Relaxed structures: Pnma SrCaSn(001) on P3121 GeO2(10-10)

2 cells of SrCaSn(001) on 3 of GeO2(10-10), with [010] along [1-210]; the film is strained by +0.7% and −4.2% in the plane and +1.9% along its normal. The learned potential PET-MAD placed the film on the substrate, for up to three pairs of terminations. DFT then relaxed up to 6 Å on each side of the interface, with the rest of the substrate held and the rest of the film rigid, and the same atoms of each slab alone.

The strained slab of Pnma SrCaSn(001) alone (20 Ca, 20 Sn and 20 Sr atoms), relaxed in r2SCAN+rVV10:
60
Lattice="4.9275 0 0 0 16.9522 0 0 0 36" pbc="T T F"
Sr 1.07 6.538 6.584
Sr 1.07 15.015 6.584
Sn 3.534 0.023 7.263
Sn 3.534 8.499 7.263
Ca 3.534 3.162 7.477
Ca 3.534 11.638 7.477
Ca 1.07 0.898 8.93
Ca 1.07 9.374 8.93
Sn 1.07 4.134 9.239
Sn 1.07 12.61 9.239
Sr 3.534 6.523 9.985
Sr 3.534 14.999 9.985
Sr 3.533 2.267 11.338
Sr 3.533 10.743 11.338
Sn 1.068 8.333 11.974
Sn 1.068 16.809 11.974
Ca 1.07 5.081 12.431
Ca 1.07 13.557 12.431
Ca 3.533 7.587 13.781
Ca 3.533 16.063 13.781
Sn 3.534 4.331 14.237
Sn 3.534 12.807 14.237
Sr 1.069 1.902 14.87
Sr 1.069 10.379 14.87
Sr 1.072 6.142 16.235
Sr 1.072 14.618 16.235
Sn 3.536 0.095 16.868
Sn 3.536 8.571 16.868
Ca 3.534 3.346 17.322
Ca 3.534 11.822 17.322
Ca 1.071 0.841 18.678
Ca 1.071 9.317 18.678
Sn 1.071 4.097 19.131
Sn 1.071 12.573 19.131
Sr 3.536 6.525 19.767
Sr 3.536 15.001 19.767
Sr 3.533 2.288 21.131
Sr 3.533 10.764 21.131
Sn 1.068 8.333 21.763
Sn 1.068 16.809 21.763
Ca 1.07 5.081 22.219
Ca 1.07 13.557 22.219
Ca 3.533 7.587 23.57
Ca 3.533 16.063 23.57
Sn 3.534 4.331 24.026
Sn 3.534 12.807 24.026
Sr 1.07 1.918 24.699
Sr 1.07 10.394 24.699
Sr 1.072 6.158 26.019
Sr 1.072 14.634 26.019
Sn 3.535 0.056 26.764
Sn 3.535 8.532 26.764
Ca 3.534 3.288 27.084
Ca 3.534 11.764 27.084
Ca 1.07 1.032 28.59
Ca 1.07 9.508 28.59
Sn 1.069 4.176 28.716
Sn 1.069 12.652 28.716
Sr 3.535 6.13 29.448
Sr 3.535 14.606 29.448

The interface (20 Ca, 45 Ge, 90 O, 20 Sn and 20 Sr atoms), relaxed in r2SCAN+rVV10:
195
Lattice="4.9275 0 0 0 16.9522 0 0 0 60.48" pbc="T T F"
O 1.282 1.756 7.739
O 1.282 7.407 7.739
O 1.282 13.057 7.739
O 1.879 4.441 8.143
O 1.879 10.092 8.143
O 1.879 15.743 8.143
Ge 1.12 0.377 8.62
Ge 1.12 6.028 8.62
Ge 1.12 11.679 8.62
Ge 3.36 4.082 8.88
Ge 3.36 9.733 8.88
Ge 3.36 15.383 8.88
O 4.401 5.41 8.993
O 4.401 11.061 8.993
O 4.401 16.711 8.993
O 3.791 2.586 9.573
O 3.791 8.236 9.573
O 3.791 13.887 9.573
O 1.827 0.457 10.296
O 1.827 6.108 10.296
O 1.827 11.758 10.296
Ge 2.71 1.862 10.79
Ge 2.71 7.513 10.79
Ge 2.71 13.163 10.79
O 1.727 3.269 11.155
O 1.727 8.92 11.155
O 1.727 14.571 11.155
O 3.753 1.383 12.1
O 3.753 7.033 12.1
O 3.753 12.684 12.1
O 4.374 4.265 12.457
O 4.374 9.915 12.457
O 4.374 15.566 12.457
Ge 1.099 3.767 12.706
Ge 1.099 9.418 12.706
Ge 1.099 15.068 12.706
Ge 3.564 0 13.156
Ge 3.564 5.651 13.156
Ge 3.564 11.302 13.156
O 1.905 5.162 13.39
O 1.905 10.813 13.39
O 1.905 16.464 13.39
O 1.296 2.372 13.742
O 1.296 8.023 13.742
O 1.296 13.673 13.742
O 4.19 0.488 14.71
O 4.19 6.139 14.71
O 4.19 11.79 14.71
Ge 0.264 1.884 15.061
Ge 0.264 7.534 15.061
Ge 0.264 13.185 15.061
O 4.19 3.279 15.413
O 4.19 8.93 15.413
O 4.19 14.58 15.413
O 1.296 1.395 16.381
O 1.296 7.046 16.381
O 1.296 12.697 16.381
O 1.905 4.255 16.732
O 1.905 9.906 16.732
O 1.905 15.557 16.732
Ge 3.564 3.767 16.966
Ge 3.564 9.418 16.966
Ge 3.564 15.069 16.966
Ge 1.1 0 17.423
Ge 1.1 5.651 17.423
Ge 1.1 11.302 17.423
O 4.369 5.162 17.657
O 4.369 10.813 17.657
O 4.369 16.464 17.657
O 3.76 2.372 18.009
O 3.76 8.023 18.009
O 3.76 13.673 18.009
O 1.726 0.488 18.977
O 1.726 6.139 18.977
O 1.726 11.79 18.977
Ge 2.727 1.884 19.329
Ge 2.727 7.534 19.329
Ge 2.727 13.185 19.329
O 1.726 3.279 19.68
O 1.726 8.93 19.68
O 1.726 14.58 19.68
O 3.76 1.395 20.648
O 3.76 7.046 20.648
O 3.76 12.697 20.648
O 4.369 4.255 21
O 4.369 9.906 21
O 4.369 15.557 21
Ge 1.1 3.767 21.234
Ge 1.1 9.418 21.234
Ge 1.1 15.069 21.234
Ge 3.564 0 21.691
Ge 3.564 5.651 21.691
Ge 3.564 11.302 21.691
O 1.905 5.162 21.925
O 1.905 10.813 21.925
O 1.905 16.464 21.925
O 1.296 2.372 22.277
O 1.296 8.023 22.277
O 1.296 13.673 22.277
O 4.202 0.505 23.238
O 4.23 6.069 23.236
O 4.192 11.788 23.246
Ge 0.312 1.864 23.635
Ge 0.358 7.411 23.602
Ge 0.288 13.162 23.589
O 4.292 8.805 23.974
O 4.275 14.561 24.062
O 4.311 3.197 24.27
O 1.5 12.615 24.722
O 1.503 1.275 24.781
O 1.473 6.855 24.807
O 2.095 9.76 25.391
Ge 3.763 9.265 25.556
Ge 3.798 14.977 25.698
O 2.118 15.481 25.735
O 2.105 4.233 25.754
Ge 1.352 11.297 25.826
Ge 3.763 3.692 25.873
Ge 1.336 0.1 26.033
O 4.628 10.718 26.121
Ge 1.288 5.738 26.154
O 4.643 16.4 26.341
O 4.577 5.157 26.42
O 4.198 8.029 26.7
O 4.243 13.664 26.742
O 3.935 2.35 26.97
O 1.899 11.75 27.402
O 1.776 0.614 27.631
O 1.763 6.638 27.565
Ge 3.518 12.504 28.08
Ge 3.388 7.248 28.214
Ge 3.074 1.715 28.443
Sr 0.612 9.708 28.45
Sr 0.854 15.227 28.604
O 2.909 8.955 28.769
O 2.73 13.854 28.98
O 2.27 3.126 29.215
Ca 3.207 4.881 30.193
Sn 3.764 0.22 30.49
Sn 3.18 9.599 30.793
Ca 1.226 2.189 31.029
Ca 3.16 13.196 31.005
Ca 0.717 10.472 32.382
Sn 0.843 5.046 32.593
Sn 0.728 13.6 32.927
Sr 3.292 7.414 33.329
Sr 3.242 16.165 33.431
Sr 3.347 3.248 34.39
Sr 3.247 11.898 34.82
Sn 0.821 0.927 35.362
Sn 0.821 9.403 35.362
Ca 0.823 6.151 35.819
Ca 0.823 14.627 35.819
Ca 3.286 0.181 37.17
Ca 3.286 8.657 37.17
Sn 3.287 5.401 37.626
Sn 3.287 13.877 37.626
Sr 0.822 2.973 38.258
Sr 0.822 11.449 38.258
Sr 0.825 7.212 39.623
Sr 0.825 15.688 39.623
Sn 3.289 1.165 40.257
Sn 3.289 9.642 40.257
Ca 3.287 4.416 40.711
Ca 3.287 12.892 40.711
Ca 0.824 1.912 42.067
Ca 0.824 10.388 42.067
Sn 0.824 5.168 42.519
Sn 0.824 13.644 42.519
Sr 3.289 7.595 43.155
Sr 3.289 16.071 43.155
Sr 3.286 3.358 44.52
Sr 3.286 11.835 44.52
Sn 0.821 0.927 45.151
Sn 0.821 9.403 45.151
Ca 0.823 6.151 45.608
Ca 0.823 14.627 45.608
Ca 3.286 0.181 46.959
Ca 3.286 8.657 46.959
Sn 3.287 5.401 47.415
Sn 3.287 13.877 47.415
Sr 0.823 2.988 48.087
Sr 0.823 11.464 48.087
Sr 0.825 7.228 49.407
Sr 0.825 15.704 49.407
Sn 3.288 1.127 50.152
Sn 3.288 9.603 50.152
Ca 3.287 4.359 50.472
Ca 3.287 12.835 50.472
Ca 0.823 2.103 51.979
Ca 0.823 10.579 51.979
Sn 0.822 5.247 52.105
Sn 0.822 13.723 52.105
Sr 3.288 7.2 52.836
Sr 3.288 15.676 52.836
